Relaxed structures from a DFT study of the reaction Mg(C5H5)2(g) + H* → MgC5H5* + C5H6(g) (exchange with a surface group; the molecule's C atom bonds to the surface group's H atom, and the rest of the molecule stays on the surface) at a surface N adatom on H-covered Al0.25Ga0.75N(0001)-2×2 with N adatoms

They can include metastable forms and reference structures, such as a clean host or a free molecule. Learned potentials proposed many of the starting structures, and made any amorphous part.

A slab (Al12B3F9Ga36H15N51), relaxed in r2SCAN+rVV10 with the first 45 atoms held:
126
Lattice="10.9418 0 0 -5.4709 9.4759 0 0 0 30" pbc="T T F"
F 3.07 1.156 6
F 8.406 2.08 6
F -0.534 3.081 6
F -2.401 4.314 6
F 2.935 5.239 6
F 4.937 6.24 6
F 3.07 7.473 6
F -2.536 8.398 6
F -0.534 9.398 6
B 3.647 0 6.457
B -1.824 3.159 6.457
B 3.647 6.317 6.457
H 9.118 0 6.987
H 0.912 1.579 6.987
H 6.383 1.579 6.987
H 3.647 3.159 6.987
H 0.912 4.738 6.987
H 6.383 4.738 6.987
H -1.824 6.317 6.987
H -4.559 7.897 6.987
H 0.912 7.897 6.987
N 3.647 0 7.997
N 9.118 0 7.997
N 0.912 1.579 7.997
N 6.383 1.579 7.997
N -1.824 3.159 7.997
N 3.647 3.159 7.997
N 0.912 4.738 7.997
N 6.383 4.738 7.997
N -1.824 6.317 7.997
N 3.647 6.317 7.997
N -4.559 7.897 7.997
N 0.912 7.897 7.997
Ga 1.824 0 8.622
Ga 7.295 0 8.622
Ga -0.912 1.579 8.622
Al 4.559 1.579 8.622
Ga 1.824 3.159 8.622
Ga 7.294 3.159 8.622
Ga -0.912 4.738 8.622
Al 4.559 4.738 8.622
Al -3.647 6.317 8.622
Ga 1.824 6.317 8.622
Ga -0.912 7.897 8.622
Ga 4.559 7.897 8.622
N 4.612 1.582 10.508
N 4.548 4.738 10.499
N -3.671 6.361 10.508
N 7.324 0.041 10.57
N 10.001 1.535 10.568
N 7.268 3.119 10.574
N 1.829 3.157 10.554
N -0.918 4.738 10.552
N 1.825 6.314 10.558
N -0.907 7.89 10.564
N 4.578 7.941 10.577
N -3.663 9.429 10.569
Ga 3.658 0.018 11.186
Ga 0.903 1.562 11.168
Al 6.377 1.57 11.197
Ga 3.671 3.143 11.202
Ga 9.116 3.155 11.2
Ga 0.897 4.74 11.219
Ga 6.377 4.741 11.159
Ga -1.831 6.309 11.211
Ga 3.662 6.335 11.198
Ga 0.925 7.908 11.185
Al 6.362 7.897 11.193
Al 3.65 9.463 11.198
N 3.667 0.027 13.139
N 6.378 1.534 13.1
N 0.913 1.586 13.072
N 6.33 4.739 13.072
N 0.961 7.893 13.101
N 6.343 7.892 13.094
N 3.616 9.448 13.094
N -1.811 3.187 13.151
N 3.687 3.17 13.154
N 0.907 4.776 13.159
N -1.82 6.296 13.157
N 3.633 6.295 13.163
Ga 1.813 0.007 13.724
Ga 10.036 1.564 13.721
Ga 1.82 3.152 13.734
Ga 7.271 3.167 13.719
Al 4.566 4.745 13.724
Al 1.82 6.331 13.719
Ga 7.266 6.3 13.738
Ga -0.881 7.898 13.733
Al 1.823 9.459 13.701
Ga 4.576 1.583 13.88
Ga -0.902 4.739 13.903
Ga 4.538 7.896 13.861
N 1.806 0.034 15.621
N 10.05 1.526 15.615
N 1.77 3.153 15.63
N 7.272 3.189 15.621
N 4.591 4.751 15.571
N 1.759 6.341 15.567
N 7.274 6.281 15.636
N -0.834 7.9 15.639
N 1.832 9.413 15.553
N 4.562 1.583 16.06
N -0.858 4.73 16.088
N 4.52 7.94 16.063
Al 0.944 7.896 16.222
Al 9 0.154 16.353
Ga 6.557 1.55 16.379
Ga 0.899 1.58 16.35
Ga 9.047 3.002 16.386
Ga 3.557 3.318 16.38
Ga 6.363 4.732 16.355
Al 1.11 4.758 16.363
Ga 3.543 6.193 16.36
Ga -1.89 6.455 16.405
Ga -4.413 7.901 16.4
Ga -1.9 9.33 16.403
N 8.221 1.509 17.576
N 2.69 4.767 17.57
N -2.736 7.898 17.614
H 1.013 7.913 17.848
H 0.894 1.581 17.927
H 6.333 4.721 17.93
H 8.179 1.526 18.59
H 2.74 4.792 18.583
H -2.723 7.903 18.63

A slab (Al12B3C10F9Ga36H25MgN51), relaxed in r2SCAN+rVV10 with the first 45 atoms held:
147
Lattice="10.9418 0 0 -5.4709 9.4759 0 0 0 30" pbc="T T F"
F 3.07 1.156 6
F 8.406 2.08 6
F -0.534 3.081 6
F -2.401 4.314 6
F 2.935 5.239 6
F 4.937 6.24 6
F 3.07 7.473 6
F -2.536 8.398 6
F -0.534 9.398 6
B 3.647 0 6.457
B -1.824 3.159 6.457
B 3.647 6.317 6.457
H 9.118 0 6.987
H 0.912 1.579 6.987
H 6.383 1.579 6.987
H 3.647 3.159 6.987
H 0.912 4.738 6.987
H 6.383 4.738 6.987
H -1.824 6.317 6.987
H -4.559 7.897 6.987
H 0.912 7.897 6.987
N 3.647 0 7.997
N 9.118 0 7.997
N 0.912 1.579 7.997
N 6.383 1.579 7.997
N -1.824 3.159 7.997
N 3.647 3.159 7.997
N 0.912 4.738 7.997
N 6.383 4.738 7.997
N -1.824 6.317 7.997
N 3.647 6.317 7.997
N -4.559 7.897 7.997
N 0.912 7.897 7.997
Ga 1.824 0 8.622
Ga 7.295 0 8.622
Ga -0.912 1.579 8.622
Al 4.559 1.579 8.622
Ga 1.824 3.159 8.622
Ga 7.294 3.159 8.622
Ga -0.912 4.738 8.622
Al 4.559 4.738 8.622
Al -3.647 6.317 8.622
Ga 1.824 6.317 8.622
Ga -0.912 7.897 8.622
Ga 4.559 7.897 8.622
N 4.609 1.587 10.515
N 4.545 4.735 10.503
N 7.267 6.358 10.508
N 7.327 0.04 10.562
N 10.005 1.536 10.566
N 7.266 3.125 10.575
N 1.836 3.159 10.561
N -0.915 4.737 10.551
N 1.827 6.313 10.56
N -0.907 7.885 10.558
N 4.578 7.939 10.575
N -3.669 9.432 10.568
Ga 3.654 0.01 11.168
Ga 0.903 1.569 11.172
Al 6.385 1.568 11.182
Ga 3.672 3.151 11.223
Ga 9.118 3.155 11.197
Ga 0.897 4.741 11.224
Ga 6.368 4.744 11.17
Ga -1.835 6.305 11.207
Ga 3.665 6.335 11.206
Ga 0.926 7.909 11.179
Al 6.36 7.896 11.194
Al 3.654 9.462 11.196
N 3.66 0.009 13.114
N 6.395 1.525 13.079
N 0.914 1.602 13.081
N -1.812 3.187 13.142
N 6.31 4.742 13.091
N -1.828 6.288 13.148
N 0.96 7.896 13.091
N 6.343 7.893 13.086
N 3.62 9.45 13.084
N 3.69 3.175 13.213
N 0.905 4.778 13.166
N 3.639 6.295 13.165
Ga 1.806 0.008 13.709
Ga 10.029 1.563 13.723
Ga 7.272 3.169 13.702
Al 1.828 6.337 13.716
Ga 7.263 6.305 13.741
Ga -0.885 7.883 13.716
Al 1.837 9.453 13.694
Ga 4.603 1.535 13.813
Ga 1.797 3.167 13.759
Al 4.561 4.779 13.779
Ga -0.912 4.739 13.915
Ga 4.538 7.901 13.891
N 1.757 6.369 15.541
N 1.804 0.058 15.599
N -0.888 1.537 15.618
N 7.261 3.186 15.593
N 7.255 6.276 15.641
N -0.849 7.89 15.621
N 1.841 9.408 15.553
N 1.79 3.186 15.712
N 4.55 4.771 15.689
N 4.605 1.507 15.98
N -0.875 4.731 16.025
N 4.523 7.952 15.958
Ga 3.644 3.162 16.069
Al 0.928 7.896 16.167
Al 9.016 0.14 16.36
Ga 6.589 1.548 16.36
Ga 0.889 1.574 16.377
Ga 9.041 3.014 16.375
Ga 6.385 4.719 16.391
Al 1.079 4.824 16.394
Ga -1.9 6.452 16.412
Ga -4.437 7.915 16.375
Ga -1.919 9.304 16.385
Ga 3.494 6.253 16.536
N 8.217 1.532 17.56
N -2.764 7.924 17.583
N 2.287 5.257 17.791
H 0.93 7.899 17.825
H 0.885 1.54 17.947
H 6.478 4.603 17.947
H 5.792 6.823 18.408
H 2.708 4.602 18.45
H 8.178 1.559 18.574
H -2.78 7.917 18.598
H 4.232 9.037 18.625
H -1.817 5.575 18.66
C 4.897 6.938 19.006
C 4.066 8.077 19.1
Mg 1.424 6.458 19.245
H -0.205 3.556 19.385
C -1.024 5.631 19.393
C -0.233 4.545 19.825
C 4.51 6.024 20.001
C 3.145 7.859 20.15
H 4.97 5.064 20.19
H -1.25 7.702 20.215
C -0.772 6.734 20.25
H 2.478 8.603 20.569
C 3.443 6.585 20.714
C 0.509 4.965 20.946
C 0.167 6.315 21.219
H 1.2 4.359 21.512
H 2.974 6.158 21.588
H 0.546 6.917 22.033

A slab (Al12B3C10F9Ga36H25MgN51), relaxed in r2SCAN+rVV10 with the first 45 atoms held:
147
Lattice="10.9418 0 0 -5.4709 9.4759 0 0 0 30" pbc="T T F"
F 3.07 1.156 6
F 8.406 2.08 6
F -0.534 3.081 6
F -2.401 4.314 6
F 2.935 5.239 6
F 4.937 6.24 6
F 3.07 7.473 6
F -2.536 8.398 6
F -0.534 9.398 6
B 3.647 0 6.457
B -1.824 3.159 6.457
B 3.647 6.317 6.457
H 9.118 0 6.987
H 0.912 1.579 6.987
H 6.383 1.579 6.987
H 3.647 3.159 6.987
H 0.912 4.738 6.987
H 6.383 4.738 6.987
H -1.824 6.317 6.987
H -4.559 7.897 6.987
H 0.912 7.897 6.987
N 3.647 0 7.997
N 9.118 0 7.997
N 0.912 1.579 7.997
N 6.383 1.579 7.997
N -1.824 3.159 7.997
N 3.647 3.159 7.997
N 0.912 4.738 7.997
N 6.383 4.738 7.997
N -1.824 6.317 7.997
N 3.647 6.317 7.997
N -4.559 7.897 7.997
N 0.912 7.897 7.997
Ga 1.824 0 8.622
Ga 7.295 0 8.622
Ga -0.912 1.579 8.622
Al 4.559 1.579 8.622
Ga 1.824 3.159 8.622
Ga 7.294 3.159 8.622
Ga -0.912 4.738 8.622
Al 4.559 4.738 8.622
Al -3.647 6.317 8.622
Ga 1.824 6.317 8.622
Ga -0.912 7.897 8.622
Ga 4.559 7.897 8.622
N 4.61 1.585 10.507
N 4.545 4.74 10.504
N 7.267 6.354 10.509
N 7.321 0.041 10.567
N 10.003 1.539 10.563
N 7.262 3.123 10.575
N 1.834 3.158 10.556
N -0.913 4.737 10.551
N 1.832 6.31 10.567
N -0.905 7.889 10.56
N 4.575 7.935 10.585
N -3.662 9.433 10.563
Ga 3.66 0.019 11.183
Ga 0.906 1.567 11.166
Al 6.373 1.571 11.198
Ga 3.675 3.144 11.217
Ga 9.111 3.158 11.194
Ga 0.898 4.735 11.23
Ga 6.365 4.739 11.174
Ga -1.83 6.308 11.202
Ga 3.664 6.325 11.218
Ga 0.926 7.904 11.181
Al 6.369 7.9 11.177
Al 3.647 9.469 11.182
N 3.67 0.025 13.127
N 6.377 1.53 13.093
N 0.916 1.593 13.069
N -1.823 3.192 13.139
N 6.304 4.737 13.098
N -1.824 6.294 13.139
N 0.964 7.882 13.098
N 6.359 7.902 13.07
N 3.614 9.464 13.071
N 3.696 3.167 13.166
N 0.908 4.77 13.173
N 3.642 6.287 13.226
Ga 1.823 0.017 13.713
Ga -0.906 1.582 13.705
Ga 7.263 3.161 13.718
Al 1.803 6.324 13.728
Ga 7.265 6.302 13.716
Ga -0.886 7.895 13.718
Al 1.82 9.458 13.684
Ga 1.842 3.146 13.761
Al 4.559 4.707 13.803
Ga 4.566 7.942 13.793
Ga 4.575 1.575 13.917
Ga -0.916 4.738 13.903
N 1.842 9.391 15.528
N 1.812 0.044 15.615
N 10.04 1.547 15.598
N 1.792 3.14 15.64
N 7.244 3.194 15.62
N 1.772 6.328 15.614
N 7.26 6.294 15.602
N -0.828 7.876 15.621
N 4.542 4.732 15.726
N 4.569 1.553 15.97
N -0.891 4.73 16.014
N 4.56 8.013 15.995
Ga 3.617 6.344 16.057
Al 0.934 7.908 16.234
Al 8.99 0.184 16.331
Ga 6.532 1.53 16.343
Ga 0.893 1.592 16.31
Ga 9.026 3.009 16.378
Al 1.051 4.722 16.366
Ga 6.39 4.752 16.388
Ga -1.899 6.446 16.384
Ga -4.38 7.912 16.384
Ga -1.877 9.337 16.366
Ga 3.498 3.301 16.688
N 8.196 1.499 17.547
N -2.724 7.887 17.589
N 2.175 4.424 17.824
H 0.833 1.62 17.915
H 6.55 4.85 17.941
H 0.992 7.966 17.853
H 5.614 2.732 18.226
H 2.535 5.158 18.435
H 3.846 0.712 18.65
H 8.135 1.529 18.559
H -2.709 7.873 18.606
H -1.824 3.87 18.728
C 4.71 2.78 18.817
C 3.839 1.692 19.108
Mg 1.313 3.341 19.34
H -0.394 6.037 19.43
C -1.075 3.913 19.506
C 4.501 3.773 19.807
H 5.039 4.707 19.878
C -0.374 5.069 19.914
C 3.067 2.037 20.225
H 9.773 1.86 20.391
C -0.763 2.861 20.408
C 3.498 3.331 20.663
H 2.393 1.373 20.753
C 0.372 4.74 21.066
C 0.124 3.38 21.379
H 3.13 3.855 21.533
H 1.009 5.414 21.62
H 0.535 2.835 22.217

A slab (Al12B3C5F9Ga36H19MgN51), relaxed in r2SCAN+rVV10 with the first 45 atoms held:
136
Lattice="10.9418 0 0 -5.4709 9.4759 0 0 0 30" pbc="T T F"
F 3.07 1.156 6
F 8.406 2.08 6
F -0.534 3.081 6
F -2.401 4.314 6
F 2.935 5.239 6
F 4.937 6.24 6
F 3.07 7.473 6
F -2.536 8.398 6
F -0.534 9.398 6
B 3.647 0 6.457
B -1.824 3.159 6.457
B 3.647 6.317 6.457
H 9.118 0 6.987
H 0.912 1.579 6.987
H 6.383 1.579 6.987
H 3.647 3.159 6.987
H 0.912 4.738 6.987
H 6.383 4.738 6.987
H -1.824 6.317 6.987
H -4.559 7.897 6.987
H 0.912 7.897 6.987
N 3.647 0 7.997
N 9.118 0 7.997
N 0.912 1.579 7.997
N 6.383 1.579 7.997
N -1.824 3.159 7.997
N 3.647 3.159 7.997
N 0.912 4.738 7.997
N 6.383 4.738 7.997
N -1.824 6.317 7.997
N 3.647 6.317 7.997
N -4.559 7.897 7.997
N 0.912 7.897 7.997
Ga 1.824 0 8.622
Ga 7.295 0 8.622
Ga -0.912 1.579 8.622
Al 4.559 1.579 8.622
Ga 1.824 3.159 8.622
Ga 7.294 3.159 8.622
Ga -0.912 4.738 8.622
Al 4.559 4.738 8.622
Al -3.647 6.317 8.622
Ga 1.824 6.317 8.622
Ga -0.912 7.897 8.622
Ga 4.559 7.897 8.622
N 4.612 1.581 10.509
N 4.549 4.738 10.498
N -3.671 6.361 10.509
N 7.324 0.042 10.57
N 10 1.535 10.568
N 7.267 3.118 10.574
N 1.829 3.155 10.554
N -0.919 4.738 10.552
N 1.825 6.314 10.558
N -0.908 7.89 10.563
N 4.578 7.941 10.577
N -3.663 9.428 10.569
Ga 3.658 0.018 11.188
Ga 0.902 1.561 11.166
Al 6.377 1.57 11.198
Ga 3.672 3.143 11.202
Ga 9.116 3.155 11.2
Ga 0.896 4.739 11.217
Ga 6.377 4.741 11.159
Ga -1.831 6.31 11.211
Ga 3.663 6.335 11.196
Ga 0.924 7.91 11.183
Al 6.362 7.896 11.194
Al 3.649 9.462 11.199
N 3.666 0.028 13.142
N 6.377 1.535 13.103
N 0.911 1.582 13.069
N 6.331 4.739 13.073
N 0.959 7.896 13.097
N 6.342 7.89 13.095
N 3.614 9.447 13.096
N -1.811 3.187 13.152
N 3.687 3.17 13.152
N 0.907 4.775 13.155
N -1.819 6.297 13.158
N 3.634 6.294 13.16
Ga 1.811 0.005 13.725
Ga 10.035 1.562 13.721
Ga 1.821 3.149 13.727
Ga 7.271 3.167 13.72
Al 4.566 4.745 13.725
Al 1.82 6.333 13.708
Ga 7.267 6.299 13.738
Ga -0.881 7.9 13.735
Al 1.821 9.46 13.703
Ga 4.574 1.586 13.887
Ga -0.9 4.739 13.903
Ga 4.536 7.893 13.865
N 1.803 0.03 15.624
N 10.047 1.523 15.616
N 1.764 3.139 15.619
N 7.275 3.189 15.624
N 4.598 4.75 15.572
N 7.277 6.28 15.637
N 1.753 6.351 15.55
N -0.835 7.904 15.644
N 1.827 9.414 15.558
N 4.558 1.588 16.066
N -0.852 4.73 16.083
N 4.516 7.935 16.065
Al 0.944 7.894 16.216
Ga 0.896 1.577 16.347
Al 1.133 4.758 16.343
Al 8.998 0.151 16.353
Ga 6.553 1.553 16.379
Ga 9.052 3.004 16.383
Ga 3.54 3.338 16.393
Ga 6.365 4.732 16.356
Ga 3.529 6.177 16.363
Ga -1.886 6.453 16.403
Ga -4.417 7.896 16.399
Ga -1.902 9.334 16.404
N 8.22 1.508 17.58
N 2.678 4.773 17.574
N -2.737 7.896 17.618
H 0.897 1.592 17.93
H 6.336 4.726 17.935
H 1.033 7.878 17.852
H 8.178 1.526 18.594
H -2.727 7.9 18.634
Mg 2.344 4.926 19.464
H -0.202 6.097 20.59
H 0.09 3.431 20.822
C 0.683 5.58 20.93
C 0.838 4.175 21.052
C 1.898 6.192 21.333
H 2.091 7.254 21.365
C 2.149 3.917 21.529
H 2.567 2.945 21.745
C 2.805 5.165 21.704
H 3.806 5.308 22.085
